Relaxed crystal structures

Cs2Hf(BO3)2 (R-3m), relaxed in r2SCAN+rVV10:
{"group": "R-3m", "cell": {"a": 5.353, "c": 20.258}, "sites": [["Cs", "6c", 0, 0, 0.2118], ["Hf", "3a", 0, 0, 0], ["B", "6c", 0, 0, 0.3905], ["O", "18h", 0.1489, 0.8511, 0.608]]}

K2Lu2HfO6 (C2/m), relaxed in r2SCAN+rVV10:
{"group": "C2/m", "cell": {"a": 5.719, "b": 9.842, "c": 6.516, "beta": 107.02}, "sites": [["Lu", "4g", 0, 0.1651, 0], ["Hf", "2b", 0, 0.5, 0], ["K", "4h", 0, 0.6684, 0.5], ["O", "4i", 0.2456, 0, 0.1741], ["O", "8j", 0.2144, 0.3388, 0.1737]]}

Rb2Lu2HfO6 (Cm), relaxed in r2SCAN+rVV10:
{"group": "Cm", "cell": {"a": 5.717, "b": 9.874, "c": 6.849, "beta": 106.3}, "sites": [["Lu", "4b", 0, 0.1658, 0], ["Hf", "2a", 0.01, 0.5, 0.0247], ["Rb", "4b", 0.1784, 0.1661, 0.5124], ["O", "2a", 0.8827, 0, 0.1736], ["O", "4b", 0.8984, 0.3387, 0.1736], ["O", "2a", 0.1396, 0, 0.8445], ["O", "4b", 0.1049, 0.341, 0.8449]]}

Rb2Lu2HfO6 (C2/m), relaxed in r2SCAN+rVV10:
{"group": "C2/m", "cell": {"a": 5.737, "b": 9.885, "c": 6.827, "beta": 106.4}, "sites": [["Lu", "4g", 0, 0.1653, 0], ["Hf", "2b", 0, 0.5, 0], ["Rb", "4h", 0, 0.6681, 0.5], ["O", "4i", 0.2418, 0, 0.1647], ["O", "8j", 0.2122, 0.3394, 0.1645]]}

RbLuHfO4 (P2/m), relaxed in r2SCAN+rVV10:
{"group": "P2/m", "cell": {"a": 5.668, "b": 3.284, "c": 6.901, "beta": 105.89}, "sites": [["Lu", "1a", 0, 0, 0], ["Hf", "1e", 0.5, 0.5, 0], ["Rb", "1g", 0.5, 0, 0.5], ["O", "2n", 0.2378, 0.5, 0.1593], ["O", "2m", 0.702, 0, 0.157]]}

RbLuHfO4 (P2/m), relaxed in r2SCAN:
{"group": "P2/m", "cell": {"a": 5.685, "b": 3.293, "c": 6.958, "beta": 105.69}, "sites": [["Lu", "1a", 0, 0, 0], ["Hf", "1e", 0.5, 0.5, 0], ["Rb", "1g", 0.5, 0, 0.5], ["O", "2n", 0.2371, 0.5, 0.1577], ["O", "2m", 0.7009, 0, 0.1554]]}

Rb2Hf3O7 (P2/m), relaxed in r2SCAN+rVV10:
{"group": "P2/m", "cell": {"a": 9.006, "b": 3.197, "c": 7.044, "beta": 99.7}, "sites": [["Hf", "1a", 0, 0, 0], ["Hf", "2n", 0.3204, 0.5, 0.124], ["Rb", "2n", 0.7038, 0.5, 0.3846], ["O", "2n", 0.0862, 0.5, 0.1786], ["O", "2m", 0.7839, 0, 0.0674], ["O", "2m", 0.3769, 0, 0.3008], ["O", "1e", 0.5, 0.5, 0]]}
